Relaxed structures from a DFT study of these cases:
- tetrakis(dimethylamido)hafnium adsorbed on a full inhibitor layer of diethyl sulfide (bound by Et2S → C4H9S* + ½ H2; 2.7 per nm²) on bare Cu(111)
- the reaction Hf(NMe2)4 → Hf(NMe2)3* + NMe2* (Hf(NMe2)4 = tetrakis(dimethylamido)hafnium) at a full inhibitor layer of diethyl sulfide (bound by Et2S → C4H9S* + ½ H2; 2.7 per nm²) on bare Cu(111)
- the reaction Hf(NMe2)4 → C8H23HfN4* + H* (by C-H scission; Hf(NMe2)4 = tetrakis(dimethylamido)hafnium) at a full inhibitor layer of diethyl sulfide (bound by Et2S → C4H9S* + ½ H2; 2.7 per nm²) on bare Cu(111)
- the reaction [C4H9S]* + Hf(NMe2)4 → NMe2* + [C4H9S]Hf(NMe2)3* (Hf(NMe2)4 = tetrakis(dimethylamido)hafnium) at a full inhibitor layer of diethyl sulfide (bound by Et2S → C4H9S* + ½ H2; 2.7 per nm²) on bare Cu(111)
- tetrakis(dimethylamido)hafnium adsorbed on a full inhibitor layer of diethyl sulfide (bound by Et2S → C4H9S* + ½ H2; 2.7 per nm²), less one molecule per cell, on bare Cu(111)
- the reaction Hf(NMe2)4 → Hf(NMe2)3* + NMe2* (Hf(NMe2)4 = tetrakis(dimethylamido)hafnium) at a full inhibitor layer of diethyl sulfide (bound by Et2S → C4H9S* + ½ H2; 2.7 per nm²), less one molecule per cell, on bare Cu(111)
- the reaction Hf(NMe2)4 → C8H23HfN4* + H* (by C-H scission; Hf(NMe2)4 = tetrakis(dimethylamido)hafnium) at a full inhibitor layer of diethyl sulfide (bound by Et2S → C4H9S* + ½ H2; 2.7 per nm²), less one molecule per cell, on bare Cu(111)
- the reaction [C4H9S]* + Hf(NMe2)4 → NMe2* + [C4H9S]Hf(NMe2)3* (Hf(NMe2)4 = tetrakis(dimethylamido)hafnium) at a full inhibitor layer of diethyl sulfide (bound by Et2S → C4H9S* + ½ H2; 2.7 per nm²), less one molecule per cell, on bare Cu(111)

They can include metastable forms and reference structures, such as a clean host or a free molecule. Learned potentials proposed many of the starting structures, and made any amorphous part.

A slab (C24Cu108H60HfN4S4), relaxed in r2SCAN+rVV10 with the first 54 atoms held:
201
Lattice="13.0813 0 0 -6.5407 11.3288 0 0 0 30" pbc="T T F"
Cu 2.907 0 6
Cu 7.267 0 6
Cu 11.628 0 6
Cu 0.727 1.259 6
Cu 5.087 1.259 6
Cu 9.448 1.259 6
Cu -1.454 2.518 6
Cu 2.907 2.518 6
Cu 7.267 2.518 6
Cu 0.727 3.776 6
Cu 5.087 3.776 6
Cu 9.448 3.776 6
Cu -1.454 5.035 6
Cu 2.907 5.035 6
Cu 7.267 5.035 6
Cu -3.634 6.294 6
Cu 0.727 6.294 6
Cu 5.087 6.294 6
Cu -1.454 7.553 6
Cu 2.907 7.553 6
Cu 7.267 7.553 6
Cu -3.634 8.811 6
Cu 0.727 8.811 6
Cu 5.087 8.811 6
Cu -5.814 10.07 6
Cu -1.453 10.07 6
Cu 2.907 10.07 6
Cu 1.454 0 8.056
Cu 5.814 0 8.056
Cu 10.174 0 8.056
Cu -0.727 1.259 8.056
Cu 3.634 1.259 8.056
Cu 7.994 1.259 8.056
Cu 1.454 2.518 8.056
Cu 5.814 2.518 8.056
Cu 10.174 2.518 8.056
Cu -0.727 3.776 8.056
Cu 3.634 3.776 8.056
Cu 7.994 3.776 8.056
Cu -2.907 5.035 8.056
Cu 1.454 5.035 8.056
Cu 5.814 5.035 8.056
Cu -0.727 6.294 8.056
Cu 3.634 6.294 8.056
Cu 7.994 6.294 8.056
Cu -2.907 7.553 8.056
Cu 1.454 7.553 8.056
Cu 5.814 7.553 8.056
Cu -5.087 8.811 8.056
Cu -0.727 8.811 8.056
Cu 3.634 8.811 8.056
Cu -2.907 10.07 8.056
Cu 1.454 10.07 8.056
Cu 5.814 10.07 8.056
Cu 0.004 0.008 10.109
Cu 2.156 1.225 10.144
Cu 6.532 1.235 10.09
Cu 10.872 1.241 10.1
Cu 0.009 2.493 10.1
Cu 4.355 2.519 10.083
Cu 8.71 2.484 10.081
Cu -2.176 3.782 10.087
Cu 2.17 3.763 10.068
Cu 6.539 3.796 10.116
Cu -0.035 5.025 10.109
Cu 4.358 5.023 10.101
Cu 8.708 5.042 10.127
Cu -2.192 6.278 10.114
Cu 2.176 6.284 10.065
Cu 6.529 6.262 10.126
Cu -4.337 7.518 10.146
Cu 0.004 7.545 10.06
Cu 4.366 7.526 10.111
Cu -2.19 8.833 10.119
Cu 2.19 8.81 10.088
Cu 6.541 8.793 10.074
Cu -4.365 10.048 10.105
Cu -0.02 10.076 10.127
Cu 4.339 10.05 10.093
Cu -2.207 11.305 10.13
Cu 2.179 11.29 10.141
Cu 9.44 3.703 12.042
Cu -1.389 7.594 12.033
Cu 5.051 1.288 12.088
Cu 2.876 2.518 12.093
Cu 7.233 2.533 12.077
Cu 11.619 2.507 12.073
Cu 0.718 3.787 12.099
Cu 2.848 5.014 12.086
Cu 0.744 6.288 12.102
Cu 2.886 7.496 12.098
Cu 7.262 7.552 12.084
Cu 0.745 8.787 12.076
Cu 5.106 8.777 12.118
Cu 7.205 10.051 12.096
Cu 5.086 11.301 12.079
Cu 2.829 0.003 12.188
Cu 7.236 0.028 12.16
Cu 9.469 1.257 12.191
Cu 5.048 3.748 12.152
Cu -1.408 5.013 12.231
Cu 5.029 6.302 12.189
Cu -3.652 8.749 12.159
Cu 2.951 9.946 12.238
Cu 0.67 1.285 12.308
Cu 7.348 5.031 12.264
Cu -3.548 6.256 12.287
Cu -1.396 10.113 12.28
N -2.381 5.61 13.875
S 8.548 0.331 14.08
H -1.316 7.43 14.142
S -3.429 9.92 14.114
H 9.72 3.756 14.195
S 5.347 5.207 14.162
H 2.849 3.188 14.303
C 7.126 5.338 14.267
C 2.834 10.1 14.275
C -1.712 10.344 14.292
H 7.103 7.505 14.388
H 11.358 0.843 14.46
H 4.387 1.122 14.501
S 0.57 1.468 14.647
C -1.675 6.564 14.715
H 8.662 6.776 14.741
H 1.037 8.966 14.701
H 3.842 10.25 14.659
H 0.472 3.851 14.761
H 7.491 4.476 14.83
C 10.258 4.537 14.751
H -1.188 9.538 14.816
H 6.03 0.675 14.946
C 7.587 6.647 14.881
H 2.534 8.064 14.864
C 4.992 0.35 14.992
C 2.073 9.039 15.049
H -0.792 6.102 15.189
C 12 1.085 15.314
H 7.683 2.13 15.344
C 2.456 3.249 15.336
H -1.97 4.061 15.259
C 0.94 3.078 15.398
H 3.575 6.09 15.445
H 9.582 4.911 15.539
H -2.319 6.948 15.521
C 8.446 1.39 15.607
C 4.649 6.069 15.632
H 5.007 7.101 15.596
H -5.27 9.605 15.56
H 9.401 1.908 15.692
H 11.626 2.019 15.74
H 2.749 4.234 15.705
C -4.264 9.973 15.767
H 5.79 10.351 15.842
H 2.985 2.484 15.915
H 7.369 6.727 15.957
H -4.347 11.027 16.035
H 4.692 0.32 16.052
H 2.059 9.207 16.134
C 5.504 11.286 16.328
H 1.087 6.155 16.38
H -3.636 8.087 16.63
H 7.181 0.054 16.754
C -3.558 9.155 16.828
H 4.521 11.133 16.783
C 8.102 0.626 16.869
C 5.023 5.368 16.922
H -2.498 9.412 16.891
H 4.563 4.381 16.984
H 6.104 5.236 16.994
H 12.771 0.164 17.118
H 2.357 11.259 17.137
H 2.474 6.793 17.263
C 1.477 6.35 17.386
H 9.812 3.075 17.501
Hf 0.547 3.46 17.614
H 7.97 1.32 17.705
H -2.757 5.438 17.698
H 4.7 5.953 17.787
H 0.837 7.121 17.843
H -4.008 9.352 17.807
H 11.03 1.865 17.926
N -1.389 3.866 18.04
H 3.129 2.517 18.157
C 10.657 2.863 18.17
N 1.523 5.139 18.179
H -1.148 5.949 18.227
H 2.935 0.763 18.282
C -1.914 5.183 18.354
C 2.634 1.723 18.729
N 1.192 1.898 18.726
H 10.261 2.827 19.197
H -5.811 11.233 19.256
H -2.276 5.231 19.392
H 3.153 5.72 19.399
C 2.119 5.356 19.479
C 0.533 0.938 19.58
H -0.547 1.09 19.576
H 3.041 1.761 19.75
H 2.133 4.428 20.055
H 1.556 6.102 20.06
H 0.881 1.021 20.62

A slab (C24Cu108H60HfN4S4), relaxed in r2SCAN+rVV10 with the first 54 atoms held:
201
Lattice="13.0813 0 0 -6.5407 11.3288 0 0 0 30" pbc="T T F"
Cu 2.907 0 6
Cu 7.267 0 6
Cu 11.628 0 6
Cu 0.727 1.259 6
Cu 5.087 1.259 6
Cu 9.448 1.259 6
Cu -1.454 2.518 6
Cu 2.907 2.518 6
Cu 7.267 2.518 6
Cu 0.727 3.776 6
Cu 5.087 3.776 6
Cu 9.448 3.776 6
Cu -1.454 5.035 6
Cu 2.907 5.035 6
Cu 7.267 5.035 6
Cu -3.634 6.294 6
Cu 0.727 6.294 6
Cu 5.087 6.294 6
Cu -1.454 7.553 6
Cu 2.907 7.553 6
Cu 7.267 7.553 6
Cu -3.634 8.811 6
Cu 0.727 8.811 6
Cu 5.087 8.811 6
Cu -5.814 10.07 6
Cu -1.453 10.07 6
Cu 2.907 10.07 6
Cu 1.454 0 8.056
Cu 5.814 0 8.056
Cu 10.174 0 8.056
Cu -0.727 1.259 8.056
Cu 3.634 1.259 8.056
Cu 7.994 1.259 8.056
Cu 1.454 2.518 8.056
Cu 5.814 2.518 8.056
Cu 10.174 2.518 8.056
Cu -0.727 3.776 8.056
Cu 3.634 3.776 8.056
Cu 7.994 3.776 8.056
Cu -2.907 5.035 8.056
Cu 1.454 5.035 8.056
Cu 5.814 5.035 8.056
Cu -0.727 6.294 8.056
Cu 3.634 6.294 8.056
Cu 7.994 6.294 8.056
Cu -2.907 7.553 8.056
Cu 1.454 7.553 8.056
Cu 5.814 7.553 8.056
Cu -5.087 8.811 8.056
Cu -0.727 8.811 8.056
Cu 3.634 8.811 8.056
Cu -2.907 10.07 8.056
Cu 1.454 10.07 8.056
Cu 5.814 10.07 8.056
Cu 2.174 1.222 10.104
Cu 6.533 1.231 10.094
Cu 10.872 1.246 10.109
Cu -0.001 2.508 10.077
Cu 4.355 2.52 10.098
Cu 8.712 2.487 10.079
Cu -2.173 3.78 10.095
Cu 2.168 3.763 10.071
Cu 6.531 3.794 10.121
Cu -0.032 5.025 10.122
Cu 4.355 5.019 10.104
Cu 8.707 5.039 10.122
Cu -2.19 6.277 10.119
Cu 2.176 6.285 10.069
Cu 6.525 6.261 10.121
Cu 0.005 7.546 10.066
Cu 4.36 7.533 10.106
Cu 8.741 7.513 10.144
Cu -2.186 8.827 10.121
Cu 2.191 8.819 10.095
Cu 6.539 8.789 10.076
Cu -4.367 10.045 10.093
Cu -0.016 10.076 10.135
Cu 4.342 10.062 10.099
Cu -2.205 11.297 10.129
Cu 2.181 11.296 10.146
Cu 6.532 11.317 10.076
Cu 9.446 3.709 12.038
Cu -1.385 7.594 12.044
Cu 0.679 1.255 12.128
Cu 5.054 1.269 12.087
Cu -1.434 2.499 12.109
Cu 2.848 2.499 12.103
Cu 7.239 2.527 12.069
Cu 0.709 3.756 12.125
Cu 2.829 5.004 12.088
Cu 0.742 6.284 12.116
Cu 2.875 7.504 12.101
Cu 7.253 7.55 12.089
Cu -3.662 8.744 12.145
Cu 0.752 8.789 12.092
Cu 5.103 8.786 12.116
Cu 7.2 10.057 12.089
Cu 5.104 11.321 12.111
Cu 2.81 0.019 12.178
Cu 7.257 0.023 12.184
Cu 9.48 1.274 12.196
Cu 5.018 3.713 12.184
Cu -1.41 5.019 12.245
Cu 7.348 5.046 12.244
Cu 5.009 6.324 12.165
Cu 2.969 9.963 12.245
Cu -3.563 6.267 12.285
Cu -1.377 10.108 12.29
N -2.436 5.62 13.856
S 5.302 5.055 14.018
S -3.45 9.986 14.019
S 8.6 0.374 14.1
H 9.674 3.755 14.142
H -1.367 7.435 14.156
C 7.047 5.254 14.254
C 2.993 10.2 14.277
C -1.736 10.371 14.298
H 4.405 1.166 14.491
H 6.873 7.394 14.543
H 4.003 10.437 14.619
C 10.189 4.538 14.715
C -1.778 6.588 14.725
H 1.647 2.073 14.792
H 7.43 4.369 14.764
H 1.302 8.934 14.76
H 1.571 3.819 14.924
H 8.469 6.744 14.89
H 2.872 8.166 14.941
H -1.264 9.553 14.851
C 4.974 0.377 15.001
H 6.023 0.673 14.991
C 7.401 6.537 14.983
C 2.331 9.106 15.095
H -2.048 4.061 15.236
H -5.465 9.94 15.229
H 3.354 5.118 15.319
H -0.945 6.123 15.276
H 7.777 2.191 15.353
C 1.604 2.898 15.518
H 9.491 4.9 15.484
H -2.479 7.004 15.467
C -4.456 10.222 15.543
C 8.535 1.445 15.615
C 4.396 5.272 15.602
H 12.233 0.296 15.69
H 9.496 1.957 15.693
H -0.52 2.78 15.82
H -4.456 11.291 15.76
H 4.52 6.313 15.908
H 4.638 0.355 16.048
H 2.539 2.891 16.087
H 7.149 6.506 16.054
H 1.19 6.585 16.085
H 2.306 9.308 16.174
H 4.792 3.263 16.295
C 0.394 2.834 16.426
H -4.102 8.339 16.56
C 4.879 4.292 16.651
C -3.943 9.408 16.712
H 7.287 0.083 16.753
C 12.029 0.418 16.759
C 8.185 0.689 16.881
H 11.143 1.049 16.867
H 5.926 4.475 16.905
H -2.875 9.573 16.867
H 1.956 5.296 17.017
H 4.447 9.877 17.012
C 1.37 6.22 17.108
H -0.85 7.69 17.083
H 9 0.03 17.182
H 6.178 9.776 17.336
C 5.296 10.409 17.449
S 0.352 1.332 17.469
H 4.29 4.389 17.567
H -2.706 5.144 17.646
H 2.007 6.961 17.619
H -4.459 9.712 17.627
H 8.006 1.393 17.698
H 9.295 3.75 17.724
N 0.136 5.974 17.829
C -0.615 7.188 18.034
Hf -0.066 4.004 18.292
C 10.006 4.356 18.31
H -1.557 6.983 18.549
H 5.104 10.539 18.516
H -0.049 7.907 18.645
N -1.981 3.553 18.819
H 9.437 4.838 19.119
H 9.952 1.809 19.152
H 2.355 5.469 19.433
C 10.635 2.491 19.681
N 1.399 3.602 19.664
H 3.427 4.144 19.931
H 11.475 1.898 20.048
C 2.416 4.566 20.042
H 0.76 1.679 20.238
H 2.499 1.95 20.394
C 1.511 2.423 20.502
H 10.091 2.883 20.553
H 2.311 4.868 21.095
H 1.388 2.678 21.565

A slab (C16Cu108H36S4), relaxed in r2SCAN+rVV10 with the first 54 atoms held:
164
Lattice="13.0813 0 0 -6.5407 11.3288 0 0 0 25" pbc="T T F"
Cu 2.907 0 6
Cu 7.267 0 6
Cu 11.628 0 6
Cu 0.727 1.259 6
Cu 5.087 1.259 6
Cu 9.448 1.259 6
Cu -1.454 2.518 6
Cu 2.907 2.518 6
Cu 7.267 2.518 6
Cu 0.727 3.776 6
Cu 5.087 3.776 6
Cu 9.448 3.776 6
Cu -1.454 5.035 6
Cu 2.907 5.035 6
Cu 7.267 5.035 6
Cu -3.634 6.294 6
Cu 0.727 6.294 6
Cu 5.087 6.294 6
Cu -1.454 7.553 6
Cu 2.907 7.553 6
Cu 7.267 7.553 6
Cu -3.634 8.811 6
Cu 0.727 8.811 6
Cu 5.087 8.811 6
Cu -5.814 10.07 6
Cu -1.453 10.07 6
Cu 2.907 10.07 6
Cu 1.454 0 8.056
Cu 5.814 0 8.056
Cu 10.174 0 8.056
Cu -0.727 1.259 8.056
Cu 3.634 1.259 8.056
Cu 7.994 1.259 8.056
Cu 1.454 2.518 8.056
Cu 5.814 2.518 8.056
Cu 10.174 2.518 8.056
Cu -0.727 3.776 8.056
Cu 3.634 3.776 8.056
Cu 7.994 3.776 8.056
Cu -2.907 5.035 8.056
Cu 1.454 5.035 8.056
Cu 5.814 5.035 8.056
Cu -0.727 6.294 8.056
Cu 3.634 6.294 8.056
Cu 7.994 6.294 8.056
Cu -2.907 7.553 8.056
Cu 1.454 7.553 8.056
Cu 5.814 7.553 8.056
Cu -5.087 8.811 8.056
Cu -0.727 8.811 8.056
Cu 3.634 8.811 8.056
Cu -2.907 10.07 8.056
Cu 1.454 10.07 8.056
Cu 5.814 10.07 8.056
Cu 0.004 0.003 10.099
Cu 2.164 1.228 10.125
Cu 6.538 1.233 10.099
Cu 10.879 1.241 10.102
Cu 0.012 2.506 10.122
Cu 4.356 2.522 10.101
Cu 8.717 2.494 10.096
Cu 2.147 3.76 10.108
Cu 6.523 3.78 10.118
Cu 10.899 3.773 10.075
Cu 0.001 5.008 10.098
Cu 4.354 5.018 10.11
Cu 8.7 5.022 10.084
Cu -2.179 6.286 10.079
Cu 2.167 6.283 10.075
Cu 6.528 6.251 10.128
Cu -0.008 7.549 10.078
Cu 4.36 7.524 10.11
Cu 8.721 7.547 10.104
Cu -2.184 8.824 10.138
Cu 2.181 8.816 10.097
Cu 6.53 8.793 10.071
Cu -4.359 10.052 10.105
Cu -0.015 10.074 10.134
Cu 4.34 10.05 10.086
Cu -2.195 11.3 10.128
Cu 2.185 11.298 10.144
Cu 5.067 1.268 12.099
Cu 2.881 2.51 12.1
Cu 7.248 2.515 12.073
Cu 11.59 2.519 12.079
Cu 9.47 3.768 12.102
Cu -1.472 5.041 12.115
Cu 2.839 5.022 12.088
Cu -3.596 6.273 12.101
Cu 0.71 6.304 12.115
Cu -1.441 7.519 12.111
Cu 2.876 7.498 12.1
Cu 7.247 7.535 12.091
Cu 0.727 8.774 12.099
Cu 5.098 8.781 12.117
Cu 7.205 10.025 12.084
Cu 5.079 11.303 12.079
Cu 2.861 0.009 12.163
Cu 7.26 0.015 12.179
Cu 0.67 1.218 12.221
Cu 9.469 1.288 12.193
Cu 5.021 3.732 12.204
Cu 7.376 5.009 12.218
Cu 5.041 6.322 12.191
Cu -3.674 8.724 12.177
Cu 2.955 9.953 12.228
Cu 0.672 3.817 12.265
Cu -1.373 10.067 12.279
S -3.441 9.983 14.035
S 8.659 0.357 14.101
S 5.407 5.034 14.061
C 0.196 3.523 14.202
C 7.171 4.88 14.23
H -0.89 3.438 14.341
C -1.689 10.097 14.297
C 3.023 10.159 14.258
S 0.835 1.845 14.421
H 7.396 3.873 14.588
H 4.043 10.363 14.594
H 4.881 0.896 14.681
H 7.575 6.948 14.727
H -1.336 9.152 14.721
H 1.302 8.938 14.755
H 11.681 1.187 14.911
H 2.852 8.121 14.897
H 1.855 4.651 14.994
H 0.33 5.521 14.966
H 8.912 5.837 15.022
C 7.824 5.944 15.087
C 2.341 9.073 15.074
C -1.318 11.295 15.148
H 6.308 0.024 15.245
C 0.784 4.544 15.162
H 6.317 11.281 15.346
C -0.449 1.018 15.427
H 3.659 2.951 15.376
H -5.327 9.436 15.357
H 7.781 2.028 15.539
H 9.549 2.137 15.478
C 8.708 1.452 15.608
H 3.627 5.455 15.575
C -4.332 9.784 15.649
C 4.553 4.89 15.693
H 5.254 2.895 16.135
C 4.315 3.451 16.093
H 7.544 5.88 16.149
H -3.508 7.833 16.07
H -4.418 10.778 16.095
H 0.622 4.288 16.217
H 2.347 9.265 16.153
H -1.748 11.252 16.159
H 5.187 5.424 16.403
C -3.618 8.804 16.554
H -2.624 9.164 16.818
H 9.681 0.037 16.916
C 8.793 0.672 16.902
C -0.473 1.497 16.867
H -0.809 2.533 16.928
H 7.918 0.037 17.045
H 3.846 3.398 17.08
H 0.52 1.438 17.317
H 11.926 0.888 17.465
H -4.181 8.667 17.48
H 8.86 1.361 17.748

A slab (C24Cu108H60HfN4S4), relaxed in r2SCAN+rVV10 with the first 54 atoms held:
201
Lattice="13.0813 0 0 -6.5407 11.3288 0 0 0 30" pbc="T T F"
Cu 2.907 0 6
Cu 7.267 0 6
Cu 11.628 0 6
Cu 0.727 1.259 6
Cu 5.087 1.259 6
Cu 9.448 1.259 6
Cu -1.454 2.518 6
Cu 2.907 2.518 6
Cu 7.267 2.518 6
Cu 0.727 3.776 6
Cu 5.087 3.776 6
Cu 9.448 3.776 6
Cu -1.454 5.035 6
Cu 2.907 5.035 6
Cu 7.267 5.035 6
Cu -3.634 6.294 6
Cu 0.727 6.294 6
Cu 5.087 6.294 6
Cu -1.454 7.553 6
Cu 2.907 7.553 6
Cu 7.267 7.553 6
Cu -3.634 8.811 6
Cu 0.727 8.811 6
Cu 5.087 8.811 6
Cu -5.814 10.07 6
Cu -1.453 10.07 6
Cu 2.907 10.07 6
Cu 1.454 0 8.056
Cu 5.814 0 8.056
Cu 10.174 0 8.056
Cu -0.727 1.259 8.056
Cu 3.634 1.259 8.056
Cu 7.994 1.259 8.056
Cu 1.454 2.518 8.056
Cu 5.814 2.518 8.056
Cu 10.174 2.518 8.056
Cu -0.727 3.776 8.056
Cu 3.634 3.776 8.056
Cu 7.994 3.776 8.056
Cu -2.907 5.035 8.056
Cu 1.454 5.035 8.056
Cu 5.814 5.035 8.056
Cu -0.727 6.294 8.056
Cu 3.634 6.294 8.056
Cu 7.994 6.294 8.056
Cu -2.907 7.553 8.056
Cu 1.454 7.553 8.056
Cu 5.814 7.553 8.056
Cu -5.087 8.811 8.056
Cu -0.727 8.811 8.056
Cu 3.634 8.811 8.056
Cu -2.907 10.07 8.056
Cu 1.454 10.07 8.056
Cu 5.814 10.07 8.056
Cu 6.529 1.248 10.052
Cu 10.907 1.231 10.106
Cu 2.182 1.263 10.099
Cu -0.002 2.525 10.11
Cu 4.327 2.503 10.105
Cu 8.717 2.513 10.08
Cu 6.54 3.78 10.097
Cu 10.869 3.767 10.114
Cu -0.004 5.006 10.099
Cu 4.35 5.017 10.072
Cu 8.711 4.995 10.149
Cu -2.172 6.286 10.075
Cu 2.171 6.276 10.064
Cu 6.547 6.261 10.101
Cu 8.721 7.533 10.068
Cu 0.016 7.572 10.122
Cu 4.382 7.566 10.102
Cu -2.17 8.811 10.107
Cu 2.171 8.811 10.115
Cu 6.525 8.798 10.07
Cu -4.371 10.055 10.07
Cu -2.169 11.292 10.112
Cu 2.181 11.297 10.1
Cu 6.514 11.312 10.111
Cu 2.148 3.75 10.151
Cu -0.033 10.034 10.157
Cu 4.348 10.049 10.204
Cu 7.206 0.04 12.047
Cu 2.946 7.491 12.046
Cu 0.721 1.245 12.097
Cu 5.075 1.246 12.109
Cu 9.427 1.246 12.071
Cu -1.455 2.519 12.1
Cu 7.223 2.487 12.058
Cu 5.076 3.764 12.105
Cu -1.485 5.049 12.112
Cu 2.929 5.038 12.092
Cu 5.085 6.246 12.103
Cu -3.608 6.295 12.093
Cu 0.734 6.298 12.076
Cu -1.434 7.526 12.113
Cu 7.297 7.507 12.067
Cu -3.645 8.77 12.075
Cu -5.784 10.037 12.076
Cu -3.655 11.307 12.064
Cu 11.618 0.051 12.247
Cu 2.945 2.516 12.236
Cu 7.243 5.03 12.242
Cu 2.891 10.042 12.237
Cu 9.457 3.708 12.279
Cu 0.648 3.82 12.288
Cu 5.164 8.736 12.258
Cu 0.725 8.815 12.285
Cu -1.545 10.04 12.373
N 1.83 9.493 13.874
C 5.976 9.2 14.083
H 7.021 9.567 14.053
H 7.461 0.055 14.202
C 8.929 3.347 14.206
H 2.833 7.643 14.151
S 2.042 2.48 14.334
H 8.3 2.454 14.314
C 0.807 3.792 14.311
H -3.473 7.685 14.382
C -1.827 9.962 14.401
S 7.81 4.747 14.467
H 2.189 5.453 14.543
S 5.022 10.687 14.457
H 3.22 0.129 14.631
H 5.951 3.276 14.716
C 2.357 8.446 14.734
H -1 10.599 14.723
C 1.464 10.595 14.743
H -0.092 3.4 14.797
H 0.499 5.861 14.792
H -3.973 9.848 14.767
H 6.657 7.334 14.878
H 10.648 2.37 15.018
H -2.306 4.119 15.048
C 1.251 5.083 14.971
C -3.111 10.463 15.036
H -2.621 6.348 15.102
C 5.923 8.104 15.14
S -1.328 8.319 15.112
C 10.08 3.289 15.199
H 4.948 7.615 15.182
H 2.352 11.055 15.205
H -0.428 1.316 15.294
C -2.899 7.39 15.274
H 1.561 7.981 15.337
C 6.386 4.039 15.372
H 5.667 4.861 15.435
H 3.112 8.85 15.423
H 0.819 10.249 15.577
H -6.026 11.199 15.597
C 12.59 0.293 15.665
H 3.945 2.074 15.683
C 3.081 2.727 15.833
H 3.442 3.758 15.827
H 1.392 4.994 16.061
H 6.171 8.476 16.146
H -3.064 10.535 16.133
H 9.755 3.294 16.25
H 8.489 6.924 16.468
C -3.704 7.556 16.55
H 7.448 2.645 16.637
C 6.742 3.473 16.734
H -4.023 8.585 16.703
H -1.313 5.493 16.796
C 12.03 0.244 17.074
H 11.034 0.691 17.109
H 2.059 1.328 17.124
C 2.311 2.39 17.096
H 1.374 2.95 17.139
H 5.843 3.09 17.228
H -0.655 11.32 17.204
H 7.192 4.231 17.379
H -3.153 7.228 17.436
H 3.106 7.755 17.402
H 5.409 10.546 17.438
H 2.876 10.195 17.46
Hf -0.587 8.474 17.603
H 4.304 0.528 17.756
H -0.409 0.803 17.763
C -1.244 5.416 17.883
H 2.891 2.636 17.992
H 1.775 6.746 17.984
N 1.37 8.817 17.983
H -0.468 4.669 18.108
C 2.289 7.699 18.134
H 1.386 10.924 18.068
C -1.339 11.306 18.063
H -2.203 5.022 18.25
C 2.061 10.074 18.184
N -1.664 9.944 18.447
N -0.927 6.697 18.475
H 5.679 0.535 18.882
H 2.741 7.69 19.137
H -3.627 10.337 19.104
H 2.501 10.13 19.192
C -2.692 9.883 19.463
H -2.906 8.846 19.729
C -0.701 6.625 19.906
H 0.115 5.931 20.151
H -0.426 7.608 20.306
H -1.6 6.291 20.443
H -2.395 10.418 20.376
